Relaxed crystal structures

Y3MgO (Pm-3m), relaxed in r2SCAN:
{"group": "Pm-3m", "cell": {"a": 4.835}, "sites": [["Y", "3c", 0, 0.5, 0.5], ["Mg", "1a", 0, 0, 0], ["O", "1b", 0.5, 0.5, 0.5]]}

Y4Mg3Zn (P4/mmm), relaxed in r2SCAN:
{"group": "P4/mmm", "cell": {"a": 3.707, "c": 15.368}, "sites": [["Y", "2g", 0, 0, 0.1304], ["Y", "2g", 0, 0, 0.3901], ["Mg", "1c", 0.5, 0.5, 0], ["Mg", "2h", 0.5, 0.5, 0.2577], ["Zn", "1d", 0.5, 0.5, 0.5]]}

SrY4Mg5 (P4/mmm), relaxed in r2SCAN:
{"group": "P4/mmm", "cell": {"a": 3.864, "c": 19.654}, "sites": [["Sr", "1a", 0, 0, 0], ["Y", "2g", 0, 0, 0.2136], ["Y", "2g", 0, 0, 0.4043], ["Mg", "1d", 0.5, 0.5, 0.5], ["Mg", "2h", 0.5, 0.5, 0.1196], ["Mg", "2h", 0.5, 0.5, 0.3085]]}

Y2MgPd2 (P4/mbm), relaxed in r2SCAN:
{"group": "P4/mbm", "cell": {"a": 7.67, "c": 3.784}, "sites": [["Y", "4g", 0.1694, 0.6694, 0], ["Mg", "2b", 0, 0, 0.5], ["Pd", "4h", 0.3687, 0.8687, 0.5]]}

Y2MgCu2 (P4/mbm), relaxed in r2SCAN:
{"group": "P4/mbm", "cell": {"a": 7.625, "c": 3.71}, "sites": [["Y", "4g", 0.1712, 0.6712, 0], ["Mg", "2b", 0, 0, 0.5], ["Cu", "4h", 0.379, 0.879, 0.5]]}

Y2MgNi2 (P4/mbm), relaxed in r2SCAN:
{"group": "P4/mbm", "cell": {"a": 7.335, "c": 3.754}, "sites": [["Y", "4g", 0.1755, 0.6755, 0], ["Mg", "2b", 0, 0, 0.5], ["Ni", "4h", 0.3834, 0.8834, 0.5]]}

YMgIr (Pnma), relaxed in r2SCAN:
{"group": "Pnma", "cell": {"a": 7.05, "b": 4.108, "c": 8.47}, "sites": [["Y", "4c", 0.0375, 0.25, 0.1743], ["Mg", "4c", 0.1353, 0.25, 0.5581], ["Ir", "4c", 0.2529, 0.25, 0.8701]]}

Y4Mg3Zn (Im-3m), relaxed in r2SCAN:
{"group": "Im-3m", "cell": {"a": 7.496}, "sites": [["Y", "8c", 0.25, 0.25, 0.25], ["Mg", "6b", 0, 0.5, 0.5], ["Zn", "2a", 0, 0, 0]]}
